Relaxed point defects in PtZn2O4 (P1)

Each is one defect in a periodic cell, named by the atoms that it adds and removes. Nearby atoms may have rearranged, and its site needn't be the most stable one. Unless it was free, the lattice is the bulk crystal's, which may come from another functional.

Zn in place of one O atom (O63Pt16Zn33, charge -2), loosely relaxed in r2SCAN:
112
Lattice="-8.4519 -8.4394 -0.085 -0.1358 8.4903 -8.5415 8.5021 -0.135 -8.5407" pbc="T T T"
Zn 5.232 5.119 -16.121
Zn 7.224 7.224 -16.052
Pt 0.952 0.945 -16.038
Zn 3.211 3.038 -16.029
O -1.242 -1.183 -13.999
Zn 3.143 0.907 -13.978
O 0.977 1.093 -14.02
O 5.345 5.36 -13.975
Pt 0.936 3.13 -13.926
Pt 5.157 7.373 -13.9
O 2.961 3.028 -13.808
Pt 7.367 5.219 -13.846
Zn 4.267 4.275 -12.853
Zn -0.167 -0.047 -12.747
O -1.084 -3.242 -11.904
Zn 3.085 -1.215 -11.896
O -3.388 -0.976 -11.943
O 3.267 0.881 -11.902
O 0.869 3.193 -11.914
O 1.071 -1.153 -11.794
Pt 5.265 0.945 -11.786
Pt -3.353 1.063 -11.782
Zn 0.885 5.26 -11.782
Zn 2.95 7.345 -11.829
Zn 1.001 -3.233 -11.67
O -1.312 1.17 -11.716
O 5.214 2.964 -11.663
Zn -1.238 3.273 -11.686
O 2.977 5.211 -11.663
Zn 2.768 2.745 -11.597
Zn 7.357 3.191 -11.582
Zn -2.193 -2.068 -10.788
Pt 1.101 -0.971 -9.766
O -3.507 1.117 -9.802
Zn 1.436 1.548 -9.822
O -1.151 -5.518 -9.665
O 1.178 -3.433 -9.68
O -3.379 -3.259 -9.712
O 3.115 -1.268 -9.74
O -5.528 -1.237 -9.723
O -0.967 -0.894 -9.719
O 5.352 0.97 -9.746
Pt -1.022 1.164 -9.69
O 3.005 3.117 -9.661
O -1.189 3.19 -9.652
Pt 3.18 -3.318 -9.641
Pt 7.367 0.922 -9.581
Pt 3.047 5.183 -9.628
O 1.009 5.335 -9.633
Pt 0.904 7.349 -9.591
Zn -3.279 3.146 -9.542
Zn 5.231 3.121 -9.527
Zn -4.384 -0.042 -8.555
Zn 0 -4.364 -8.514
Zn 4.14 -0.159 -8.465
Zn -0.1 4.144 -8.373
O -5.297 -3.286 -7.706
Zn -1.086 -1.088 -7.661
O 1.036 -0.97 -7.702
O -0.953 -7.588 -7.635
O -3.237 -5.26 -7.62
O 3.269 -3.4 -7.614
Zn -3.182 -3.223 -7.638
O -7.593 -0.95 -7.633
O -0.932 1.027 -7.636
O -1.107 -3.131 -7.454
Pt 1.106 1.052 -7.5
O -3.315 3.23 -7.487
O 1.168 -5.539 -7.393
O 5.358 -1.224 -7.364
O -3.152 -1.115 -7.446
O -5.552 1.119 -7.434
O 3.134 1.071 -7.361
Zn 3.257 3.121 -7.318
O -1.186 5.368 -7.323
O 1.11 3.069 -7.233
Zn 2.195 -2.154 -6.623
Zn -6.351 -2.149 -6.55
Zn -2.142 -6.359 -6.533
Zn -2.078 2.184 -6.515
O -3.097 -3.076 -5.463
O -1.163 -1.16 -5.451
O -5.441 -5.341 -5.363
O -0.952 -5.218 -5.384
O 0.966 -3.325 -5.387
Pt -1.068 -3.191 -5.434
Pt -3.206 -1.057 -5.436
O -5.222 -1.02 -5.404
O -3.198 -7.543 -5.308
O -7.571 -3.208 -5.342
O 3.277 -1.116 -5.326
O -3.231 0.981 -5.281
Zn 3.064 0.983 -5.307
Pt 1.005 3.173 -5.199
O -1.039 3.326 -5.203
O 1.068 1.187 -5.012
Zn -4.297 -4.27 -4.198
Zn -0.086 -0.05 -4.149
O -1.021 -3.225 -3.41
O -3.253 -0.938 -3.398
O -5.21 -7.532 -3.321
O -7.55 -5.168 -3.297
O -3.124 -5.427 -3.167
O -5.388 -3.086 -3.122
O 1.068 -1.205 -3.053
O -1.229 1.148 -3.049
Zn -6.211 -6.191 -2.33
Zn -2.187 -2.166 -2.261
O -3.278 -3.193 -1.065
O -0.993 -0.995 -1.052
O -7.528 -7.52 -1.01
O -5.229 -5.177 -1.023

Zn in place of one O atom (O63Pt16Zn33, charge -4), loosely relaxed in r2SCAN:
112
Lattice="-8.4519 -8.4394 -0.085 -0.1358 8.4903 -8.5415 8.5021 -0.135 -8.5407" pbc="T T T"
Zn 5.233 5.1 -16.133
Zn 7.277 7.248 -16.119
Pt 0.983 0.914 -16.015
Zn 3.172 2.985 -15.975
O -1.226 -1.191 -14.028
O 5.351 5.35 -13.997
Zn 2.955 0.847 -13.876
Pt 7.376 5.212 -13.894
Pt 5.177 7.367 -13.943
Pt 0.954 3.097 -13.725
O 2.978 3.014 -13.643
O 1.084 1.18 -13.28
Zn 4.298 4.281 -12.823
Zn -0.202 -0.095 -12.699
O -1.102 -3.27 -11.953
O -3.375 -0.981 -11.988
Zn 3.037 -1.25 -11.857
Zn 2.953 7.359 -11.888
O 1.015 -1.288 -11.763
Pt -3.385 1.058 -11.807
Zn 0.907 5.244 -11.753
Zn 0.989 -3.311 -11.658
O 3.239 0.845 -11.694
Pt 5.23 0.93 -11.745
O -1.374 1.139 -11.673
O 5.252 2.953 -11.658
O 0.895 3.231 -11.676
O 3.031 5.254 -11.654
Zn -1.264 3.25 -11.644
Zn 7.37 3.161 -11.632
Zn 2.831 2.758 -11.48
Zn -2.179 -2.076 -10.83
Zn 1.304 1.367 -10.07
O -5.518 -1.17 -9.783
O -3.59 1.099 -9.83
O -1.095 -5.519 -9.695
O -3.313 -3.21 -9.697
O 3.073 -1.34 -9.707
Pt 1.051 -1.068 -9.743
O -1.005 -0.937 -9.695
Pt 7.406 0.914 -9.674
O 5.351 0.981 -9.703
Pt -1.1 1.12 -9.661
Pt 0.914 7.378 -9.715
O 1.166 -3.552 -9.65
Pt 3.162 -3.385 -9.621
O -1.248 3.15 -9.619
O 3.195 3.236 -9.603
O 1.076 5.343 -9.591
Pt 3.116 5.25 -9.622
Zn -3.332 3.105 -9.531
Zn 5.313 3.142 -9.5
Zn 4.156 -0.178 -8.512
Zn -4.43 -0.027 -8.513
Zn 0.047 -4.478 -8.407
Zn -0.082 4.154 -8.434
O -7.568 -0.952 -7.767
O -0.908 -7.595 -7.722
O -5.232 -3.235 -7.701
O 1.03 -0.967 -7.691
O -3.164 -5.245 -7.582
O 3.261 -3.444 -7.594
Zn -3.141 -3.213 -7.614
Zn -1.082 -1.094 -7.615
O -0.926 1.018 -7.617
Pt 1.133 1.076 -7.611
O -3.342 3.217 -7.471
O -1.072 -3.15 -7.426
O 5.389 -1.239 -7.407
O -3.148 -1.101 -7.419
O 3.152 1.08 -7.438
Zn 3.306 3.132 -7.404
O -1.181 5.376 -7.373
O -5.503 1.099 -7.33
O 1.15 3.082 -7.329
O 1.179 -5.58 -7.183
Zn -2.039 -6.383 -6.559
Zn 2.17 -2.191 -6.615
Zn -6.369 -2.103 -6.617
Zn -2.131 2.14 -6.498
O -5.43 -5.331 -5.446
O 0.963 -3.318 -5.393
O -7.563 -3.21 -5.41
Pt -1.062 -3.205 -5.405
O -3.099 -3.082 -5.432
O -1.187 -1.169 -5.435
O -5.253 -1.052 -5.357
Pt -3.237 -1.058 -5.407
O 3.299 -1.109 -5.388
Zn 3.078 0.993 -5.385
O -3.166 -7.547 -5.346
O -0.942 -5.239 -5.294
Pt 1.015 3.171 -5.295
O -1.029 3.32 -5.272
O -3.312 0.971 -5.243
O 1.062 1.18 -5.154
Zn -4.324 -4.289 -4.223
Zn -0.042 -0.011 -4.16
O -5.233 -7.521 -3.42
O -7.544 -5.178 -3.392
O -1.026 -3.252 -3.379
O -3.311 -0.956 -3.366
O -3.164 -5.436 -3.167
O 1.081 -1.265 -3.185
O -1.268 1.157 -3.151
O -5.404 -3.134 -3.104
Zn -6.278 -6.263 -2.313
Zn -2.212 -2.184 -2.265
O -7.598 -7.591 -1.643
O -0.992 -1.004 -1.152
O -3.295 -3.226 -1.068
O -5.269 -5.239 -1.006

Zn in place of one O atom (O63Pt16Zn33, charge +1, atomic moments summing to 0.9 μB), loosely relaxed in r2SCAN:
112
Lattice="-8.4519 -8.4394 -0.085 -0.1358 8.4903 -8.5415 8.5021 -0.135 -8.5407" pbc="T T T"
Zn 5.212 5.163 -16.13
Zn 7.221 7.288 -16.062
Pt 0.988 0.972 -16.049
Zn 3.238 3.073 -16.014
O -1.238 -1.192 -14.015
Zn 3.169 0.887 -14.002
O 1.014 1.07 -14.026
O 5.337 5.369 -13.992
Pt 0.968 3.103 -13.89
Pt 7.352 5.214 -13.877
Pt 5.164 7.38 -13.911
O 2.992 3.027 -13.819
Zn -0.132 -0.092 -12.786
Zn 4.249 4.312 -12.838
O -3.359 -0.977 -11.956
O -1.065 -3.274 -11.94
Zn 3.043 -1.179 -11.865
O 3.314 0.831 -11.926
Zn 1.033 -3.243 -11.799
Pt 5.298 0.929 -11.791
Pt -3.297 1.053 -11.782
O 0.944 3.146 -11.849
Zn 0.921 5.282 -11.782
Zn 2.966 7.369 -11.831
O 1.007 -1.162 -11.656
O -1.254 1.081 -11.667
O 5.199 2.958 -11.655
Zn -1.212 3.226 -11.695
O 2.989 5.271 -11.657
Zn 2.892 2.663 -11.593
Zn 7.366 3.168 -11.644
Zn -2.267 -2.197 -10.854
O 5.388 0.99 -9.756
O -3.229 1.103 -9.769
Zn 1.103 2.347 -9.797
O -1.069 -5.477 -9.702
O -3.402 -3.29 -9.69
O 1.145 -3.143 -9.672
O -5.498 -1.195 -9.723
O 2.987 -1.198 -9.686
O -0.867 2.987 -9.662
O 2.905 3.178 -9.66
Pt 3.175 -3.251 -9.644
O -1.082 -1.076 -9.625
Pt 0.933 -1.1 -9.63
Pt -1.056 0.928 -9.639
Pt 7.407 0.954 -9.6
Zn -3.336 3.194 -9.591
Pt 3.036 5.216 -9.624
O 1.001 5.379 -9.634
Pt 0.923 7.394 -9.606
Zn 5.312 3.133 -9.533
Zn 0 -4.354 -8.489
Zn 4.141 -0.108 -8.481
Zn -4.36 -0.041 -8.534
Zn -0.118 4.264 -8.322
O -0.915 -7.552 -7.651
O -5.333 -3.323 -7.706
O -7.574 -0.915 -7.651
O -3.245 -5.314 -7.641
O 3.266 -3.369 -7.623
Zn -3.23 -3.279 -7.59
O 0.938 -1.044 -7.605
O -1.014 0.882 -7.611
O -3.269 3.244 -7.588
Zn -1.194 -1.202 -7.522
Pt 1.013 0.965 -7.543
O -5.511 1.156 -7.468
O 1.19 -5.502 -7.366
O -1.137 -3.21 -7.397
O -3.219 -1.178 -7.41
O 5.348 -1.185 -7.38
O 3.023 1.065 -7.415
O 1.062 3.009 -7.325
Zn 3.254 3.093 -7.348
O -1.228 5.426 -7.347
Zn -6.335 -2.127 -6.576
Zn -2.111 -6.352 -6.535
Zn 2.216 -2.192 -6.535
Zn -2.139 2.167 -6.518
O -5.443 -5.349 -5.387
O -7.58 -3.233 -5.387
Pt -1.071 -3.241 -5.373
O -3.103 -3.122 -5.412
O -1.187 -1.21 -5.388
Pt -3.233 -1.1 -5.396
O -5.249 -1.036 -5.38
O -3.197 -7.533 -5.288
O -0.931 -5.268 -5.324
O 0.969 -3.358 -5.343
O 3.286 -1.079 -5.329
O -3.221 0.942 -5.285
Zn 3.118 1.007 -5.326
O 1.046 1.149 -5.285
Pt 1.001 3.158 -5.284
O -1.044 3.314 -5.272
Zn -4.307 -4.282 -4.18
Zn -0.069 -0.038 -4.185
O -7.528 -5.174 -3.37
O -3.249 -0.949 -3.369
O -5.164 -7.504 -3.313
O -0.986 -3.269 -3.347
O -3.091 -5.437 -3.121
O -5.404 -3.058 -3.121
O 1.085 -1.154 -3.072
O -1.185 1.171 -3.072
Zn -6.206 -6.175 -2.355
Zn -2.155 -2.149 -2.255
O -3.304 -3.201 -1.091
O -0.971 -0.957 -1.062
O -7.492 -7.479 -1.022
O -5.272 -5.123 -1.04

Zn in place of one O atom (O63Pt16Zn33, charge -1, atomic moments summing to 0.9 μB), loosely relaxed in r2SCAN:
112
Lattice="-8.4519 -8.4394 -0.085 -0.1358 8.4903 -8.5415 8.5021 -0.135 -8.5407" pbc="T T T"
Pt 0.961 0.956 -16.051
Zn 5.239 5.122 -16.125
Zn 7.233 7.23 -16.061
Zn 3.225 3.051 -16.035
O -1.232 -1.189 -14.011
Zn 3.141 0.918 -13.983
O 0.982 1.095 -14.033
O 5.354 5.36 -13.987
Pt 0.936 3.131 -13.932
Pt 7.372 5.215 -13.866
Pt 5.168 7.371 -13.905
O 2.965 3.038 -13.821
Zn 4.28 4.287 -12.857
Zn -0.155 -0.06 -12.767
O -1.07 -3.251 -11.923
Zn 3.062 -1.185 -11.875
O -3.378 -0.984 -11.946
O 3.256 0.895 -11.879
O 0.866 3.183 -11.919
Pt 5.26 0.953 -11.777
Pt -3.338 1.055 -11.776
Zn 0.879 5.262 -11.782
Zn 2.957 7.338 -11.824
Zn 1.022 -3.236 -11.738
O 1.042 -1.145 -11.725
O -1.3 1.143 -11.72
O 5.216 2.973 -11.66
Zn -1.232 3.262 -11.694
O 2.974 5.202 -11.662
Zn 2.781 2.775 -11.631
Zn 7.357 3.185 -11.604
Zn -2.217 -2.12 -10.812
O -3.434 1.111 -9.787
Zn 1.453 1.659 -9.797
O -1.122 -5.498 -9.677
O -3.392 -3.272 -9.703
O 1.17 -3.272 -9.68
O -5.524 -1.242 -9.722
O 3.07 -1.234 -9.706
O -1.01 -0.955 -9.686
Pt 1.026 -1.034 -9.687
O 5.361 0.985 -9.74
Pt -1.009 1.089 -9.704
O -1.148 3.117 -9.664
O 2.974 3.108 -9.668
Pt 3.19 -3.285 -9.641
Pt 7.377 0.936 -9.591
Zn -3.271 3.156 -9.556
Pt 3.035 5.178 -9.626
O 1 5.341 -9.637
Pt 0.905 7.358 -9.595
Zn 5.246 3.124 -9.525
Zn -4.381 -0.036 -8.555
Zn 0.004 -4.343 -8.52
Zn 4.158 -0.145 -8.457
Zn -0.104 4.136 -8.382
O -5.312 -3.299 -7.704
O -0.944 -7.577 -7.646
O -3.239 -5.271 -7.623
O 3.278 -3.386 -7.619
Zn -3.198 -3.234 -7.624
Zn -1.138 -1.102 -7.609
O 1.005 -1.006 -7.647
O -7.589 -0.936 -7.638
O -0.932 0.983 -7.646
Pt 1.106 1.009 -7.5
O -3.299 3.229 -7.51
O 1.175 -5.521 -7.406
O -1.119 -3.14 -7.446
O 5.368 -1.221 -7.368
O -3.185 -1.127 -7.425
O -5.545 1.136 -7.45
O 3.126 1.062 -7.351
O 1.112 3.034 -7.254
Zn 3.262 3.115 -7.304
O -1.18 5.367 -7.343
Zn 2.212 -2.173 -6.583
Zn -6.342 -2.133 -6.56
Zn -2.135 -6.36 -6.534
Zn -2.081 2.168 -6.527
O -5.439 -5.346 -5.353
O -0.951 -5.222 -5.38
O 0.959 -3.328 -5.381
O -7.564 -3.216 -5.359
Pt -1.078 -3.196 -5.422
O -3.107 -3.079 -5.447
O -1.184 -1.165 -5.428
Pt -3.228 -1.058 -5.416
O -5.244 -1.006 -5.386
O -3.194 -7.545 -5.299
O 3.289 -1.112 -5.317
O -3.245 0.981 -5.274
Zn 3.082 0.987 -5.289
Pt 1.007 3.162 -5.22
O -1.034 3.32 -5.228
O 1.056 1.173 -5.082
Zn -4.296 -4.268 -4.187
Zn -0.086 -0.046 -4.15
O -1.026 -3.231 -3.399
O -3.273 -0.93 -3.378
O -5.198 -7.536 -3.305
O -7.541 -5.166 -3.309
O -3.117 -5.435 -3.162
O -5.39 -3.063 -3.121
O 1.072 -1.198 -3.057
O -1.23 1.157 -3.059
Zn -6.198 -6.186 -2.339
Zn -2.187 -2.154 -2.263
O -3.283 -3.202 -1.075
O -0.991 -0.979 -1.06
O -7.519 -7.511 -1.02
O -5.238 -5.147 -1.036

Zn in place of one Pt atom (O64Pt15Zn33, charge -2), loosely relaxed in r2SCAN:
112
Lattice="-8.4519 -8.4394 -0.085 -0.1358 8.4903 -8.5415 8.5021 -0.135 -8.5407" pbc="T T T"
Zn 3.163 3.019 -16.059
Zn 5.218 5.145 -16.094
Zn 1.045 0.958 -16.039
Zn 7.326 7.3 -16.029
O -1.222 -1.217 -13.971
Zn 3.073 0.956 -14.002
O 0.995 1.1 -13.925
O 2.976 3.049 -13.937
Pt 0.969 3.109 -13.903
Pt 7.352 5.189 -13.882
O 5.322 5.325 -13.912
Pt 5.183 7.349 -13.899
Zn -0.078 -0.037 -12.784
Zn 4.107 4.101 -12.74
O -1.023 -3.269 -11.942
Zn 3.06 -1.164 -11.901
O -3.335 -0.967 -11.948
O 3.254 0.891 -11.861
O 0.878 3.193 -11.872
Zn 2.978 7.369 -11.852
Zn 1.056 -3.285 -11.813
Pt 5.259 0.961 -11.768
Pt -3.285 1.063 -11.811
Zn 0.966 5.259 -11.774
O 1.039 -1.19 -11.661
O -1.255 1.104 -11.656
O 5.32 2.966 -11.679
Zn -1.171 3.269 -11.682
O 3.023 5.324 -11.655
Zn 7.372 3.161 -11.645
Zn -2.208 -2.17 -10.861
Zn 2.22 2.213 -10.887
O -5.492 -1.153 -9.751
O -3.161 1.071 -9.779
O -1.069 -5.479 -9.705
Pt 3.19 -3.279 -9.672
O -3.334 -3.223 -9.678
O 1.134 -3.153 -9.687
O 3.04 -1.234 -9.691
Pt 1.017 -1.141 -9.655
O 5.379 0.98 -9.732
O -1.022 -1.011 -9.646
Pt 7.426 0.947 -9.608
Pt -1.149 1.04 -9.64
O -1.182 3.049 -9.645
Zn 5.287 3.14 -9.554
Zn -3.294 3.244 -9.592
O 3.18 3.241 -9.568
Pt 3.103 5.25 -9.629
O 1.049 5.371 -9.644
Pt 0.935 7.412 -9.622
O 0.91 0.917 -9.528
Zn 4.203 -0.137 -8.466
Zn -4.383 -0.037 -8.487
Zn -0.108 4.198 -8.452
Zn 0.016 -4.405 -8.449
O -0.918 -7.576 -7.691
O -5.268 -3.278 -7.701
O 3.285 -3.347 -7.662
O -7.57 -0.976 -7.688
O -3.205 -5.3 -7.613
Zn -3.189 -3.281 -7.589
Zn -1.171 -1.176 -7.567
O 0.966 -1.021 -7.608
O -1.021 0.959 -7.606
O -3.318 3.264 -7.577
Pt 1.022 1.004 -7.477
O -5.452 1.135 -7.474
Zn 3.272 3.107 -7.451
O 1.192 -5.468 -7.37
O -1.113 -3.178 -7.411
O -3.176 -1.159 -7.413
O 5.392 -1.225 -7.364
O 3.025 1.045 -7.424
O 1.079 3.02 -7.363
O -1.214 5.376 -7.364
Zn -2.011 -6.372 -6.605
Zn -6.347 -2.08 -6.645
Zn 2.222 -2.224 -6.533
Zn -2.216 2.193 -6.498
O -5.433 -5.35 -5.455
O 1.041 1.12 -5.453
O -7.565 -3.251 -5.4
O 0.976 -3.321 -5.359
Pt -1.06 -3.207 -5.383
O -3.095 -3.091 -5.417
O -1.188 -1.17 -5.423
Pt -3.24 -1.067 -5.402
O 3.302 -1.068 -5.355
O -5.254 -1.015 -5.389
Zn 3.195 1.032 -5.351
O -3.155 -7.543 -5.31
O -0.935 -5.232 -5.326
O -3.275 0.972 -5.262
Pt 1.009 3.164 -5.329
O -1.03 3.295 -5.299
Zn -4.303 -4.295 -4.22
Zn -0.083 -0.053 -4.191
O -5.156 -7.493 -3.36
O -7.524 -5.217 -3.412
O -0.982 -3.214 -3.359
O -3.301 -0.932 -3.369
O -3.083 -5.426 -3.171
O -5.398 -3.072 -3.158
O 1.097 -1.138 -3.118
O -1.21 1.147 -3.115
Zn -6.291 -6.279 -2.294
Zn -2.156 -2.109 -2.266
O -7.509 -7.49 -1.153
O -5.247 -5.147 -1.099
O -3.299 -3.17 -1.104
O -0.967 -0.966 -1.082

Zn in place of one Pt atom (O64Pt15Zn33, charge -1, atomic moments summing to 0.9 μB), loosely relaxed in r2SCAN:
112
Lattice="-8.4519 -8.4394 -0.085 -0.1358 8.4903 -8.5415 8.5021 -0.135 -8.5407" pbc="T T T"
Zn 3.165 3.019 -16.057
Zn 5.232 5.146 -16.097
Zn 1.034 0.942 -16.03
Zn 7.325 7.293 -16.032
O -1.221 -1.216 -13.98
Zn 3.071 0.952 -13.973
O 0.995 1.1 -13.927
Pt 0.975 3.109 -13.912
O 2.977 3.053 -13.939
Pt 7.351 5.189 -13.887
O 5.32 5.319 -13.921
Pt 5.184 7.343 -13.904
Zn -0.082 -0.043 -12.779
Zn 4.11 4.105 -12.728
O -3.332 -0.969 -11.958
O -1.025 -3.268 -11.95
Zn 3.063 -1.162 -11.895
O 3.253 0.892 -11.851
O 0.886 3.192 -11.897
Zn 1.053 -3.283 -11.815
Pt 5.255 0.964 -11.768
Pt -3.285 1.061 -11.815
Zn 0.963 5.268 -11.773
Zn 2.98 7.372 -11.85
O 1.043 -1.192 -11.66
O -1.254 1.107 -11.657
O 5.323 2.966 -11.675
Zn -1.174 3.266 -11.686
O 3.018 5.327 -11.653
Zn 7.372 3.163 -11.647
Zn -2.207 -2.169 -10.861
Zn 2.218 2.213 -10.878
O -3.164 1.076 -9.78
O -1.06 -5.482 -9.704
Pt 3.192 -3.285 -9.666
O -3.333 -3.22 -9.678
O 1.139 -3.158 -9.684
O 3.041 -1.244 -9.685
O -5.492 -1.143 -9.747
Pt 1.018 -1.143 -9.653
O 5.383 0.982 -9.731
O -1.02 -1.01 -9.647
Pt 7.427 0.944 -9.606
Pt -1.15 1.039 -9.642
O -1.186 3.049 -9.647
Zn 5.287 3.144 -9.553
Zn -3.292 3.242 -9.617
O 3.177 3.248 -9.568
Pt 3.103 5.256 -9.627
O 1.051 5.374 -9.646
Pt 0.934 7.411 -9.622
O 0.907 0.913 -9.529
Zn 0.011 -4.397 -8.458
Zn 4.199 -0.126 -8.475
Zn -4.382 -0.032 -8.487
Zn -0.094 4.191 -8.464
O -0.902 -7.575 -7.687
O 3.278 -3.372 -7.662
O -5.265 -3.276 -7.701
O -7.565 -0.966 -7.687
O -3.204 -5.301 -7.614
Zn -3.188 -3.277 -7.588
Zn -1.174 -1.174 -7.567
O 0.967 -1.024 -7.607
O -1.023 0.961 -7.608
O -3.341 3.26 -7.579
Pt 1.022 1.002 -7.476
O -5.465 1.16 -7.469
Zn 3.273 3.108 -7.451
O 1.204 -5.469 -7.364
O -1.11 -3.178 -7.411
O 5.389 -1.239 -7.371
O -3.18 -1.15 -7.411
O 3.025 1.045 -7.424
O 1.08 3.017 -7.363
O -1.216 5.371 -7.371
Zn -2.022 -6.369 -6.597
Zn -6.344 -2.09 -6.637
Zn 2.217 -2.217 -6.527
Zn -2.214 2.188 -6.495
O -5.435 -5.346 -5.455
O 1.041 1.121 -5.453
O 0.98 -3.325 -5.362
O -7.567 -3.249 -5.401
Pt -1.059 -3.21 -5.385
O -3.092 -3.087 -5.416
O -1.191 -1.173 -5.419
Pt -3.244 -1.063 -5.401
O 3.305 -1.075 -5.357
O -5.258 -1.01 -5.388
Zn 3.193 1.033 -5.353
O -3.155 -7.549 -5.314
O -0.927 -5.235 -5.332
O -3.28 0.976 -5.262
Pt 1.009 3.166 -5.331
O -1.032 3.296 -5.304
Zn -4.304 -4.292 -4.226
Zn -0.084 -0.05 -4.191
O -5.155 -7.495 -3.364
O -7.523 -5.212 -3.414
O -0.978 -3.22 -3.359
O -3.3 -0.932 -3.365
O -3.086 -5.427 -3.178
O -5.392 -3.074 -3.137
O 1.097 -1.133 -3.111
O -1.211 1.147 -3.105
Zn -6.293 -6.281 -2.304
Zn -2.153 -2.111 -2.268
O -7.505 -7.488 -1.146
O -5.253 -5.151 -1.091
O -3.299 -3.175 -1.097
O -0.966 -0.967 -1.076

Pt in place of one O atom (O63Pt17Zn32, charge +2), loosely relaxed in r2SCAN:
112
Lattice="-8.4519 -8.4394 -0.085 -0.1358 8.4903 -8.5415 8.5021 -0.135 -8.5407" pbc="T T T"
Zn 3.119 3.082 -16.194
Pt 0.939 0.936 -16.067
Zn 7.201 7.197 -16.067
Zn 5.187 5.104 -16.048
O -1.243 -1.241 -13.985
O 0.854 1.055 -14.034
Pt 0.963 3.079 -13.857
O 5.309 5.291 -13.88
Pt 5.163 7.321 -13.88
Pt 7.352 5.182 -13.844
O 2.968 2.685 -13.501
Zn -0.24 -0.106 -12.782
Zn 4.157 4.134 -12.618
Pt 2.553 1.016 -12.306
Zn 3.294 -1.406 -11.975
O -0.939 -3.224 -11.908
O -3.322 -0.978 -11.931
O 0.743 3.267 -11.865
Zn 2.978 7.357 -11.851
Zn 1.073 -3.424 -11.757
Pt 5.17 0.949 -11.77
Pt -3.279 1.052 -11.81
Zn 0.935 5.326 -11.779
O 1.371 -0.669 -11.698
O -1.252 1.126 -11.656
Zn -1.253 3.328 -11.666
O 5.316 2.945 -11.625
Zn 7.342 3.148 -11.631
O 2.988 5.318 -11.628
Zn -2.177 -2.155 -10.832
Zn 1.885 2.517 -10.505
O -5.528 -1.141 -9.774
O -3.145 1.081 -9.782
O -1.061 -5.495 -9.689
Pt 3.21 -3.263 -9.677
O -3.328 -3.202 -9.673
O 1.17 -3.07 -9.741
O 3.125 -1.214 -9.734
O -0.934 -0.965 -9.697
Pt 1.117 -1.039 -9.697
O 5.34 0.974 -9.737
Pt 7.367 0.93 -9.602
Pt -1.137 1.067 -9.635
O -1.2 3.074 -9.616
Zn -3.281 3.24 -9.576
Pt 3.109 5.28 -9.598
O 1.047 5.374 -9.62
Pt 0.902 7.39 -9.613
O 0.915 0.999 -9.483
Zn 5.287 3.143 -9.536
O 3.201 3.297 -9.463
Zn -4.299 -0.125 -8.643
Zn 0.013 -4.369 -8.503
Zn 4.188 -0.117 -8.437
Zn -0.117 4.196 -8.419
O 3.251 -3.366 -7.658
O -5.245 -3.24 -7.679
O 0.983 -1.027 -7.656
O -7.619 -0.95 -7.653
O -5.559 1.142 -7.724
O -0.946 -7.601 -7.644
O -3.189 -5.3 -7.609
Zn -3.153 -3.282 -7.605
Zn -1.115 -1.181 -7.623
O -1.012 0.979 -7.611
O -3.118 -1.13 -7.453
O -3.424 3.19 -7.511
O 1.217 -5.537 -7.358
O -1.059 -3.177 -7.431
Pt 1.022 1.014 -7.444
O 3.022 1.054 -7.398
Zn 3.292 3.126 -7.385
O 5.339 -1.254 -7.345
O 1.077 3.028 -7.332
O -1.249 5.323 -7.322
Zn -6.357 -2.139 -6.592
Zn -2.077 -6.361 -6.532
Zn 2.223 -2.188 -6.538
Zn -2.105 2.259 -6.528
Zn -4.928 0.986 -5.983
O -3.04 -3.095 -5.459
O -1.112 -1.181 -5.451
O -5.163 -1.015 -5.477
O -5.434 -5.366 -5.436
O -0.897 -5.216 -5.393
Pt -1.01 -3.209 -5.409
Pt -3.137 -1.084 -5.441
O 1.035 1.119 -5.426
O -3.161 -7.571 -5.299
O 1.029 -3.365 -5.347
O -7.562 -3.242 -5.348
O 3.29 -1.084 -5.336
O -3.121 0.961 -5.278
Zn 3.186 1.009 -5.344
Pt 1.014 3.15 -5.302
O -1.018 3.299 -5.247
Zn -4.25 -4.331 -4.28
Zn -0.097 -0.036 -4.179
O -5.145 -7.519 -3.355
O -7.55 -5.297 -3.384
O -0.992 -3.182 -3.384
O -3.239 -0.959 -3.406
O -3.091 -5.438 -3.174
O -5.411 -3.165 -3.167
O 1.084 -1.11 -3.077
O -1.248 1.123 -3.07
Zn -6.208 -6.254 -2.36
Zn -2.15 -2.137 -2.239
O -5.25 -5.129 -1.125
O -3.286 -3.197 -1.066
O -7.532 -7.492 -1.028
O -0.997 -0.981 -1.048
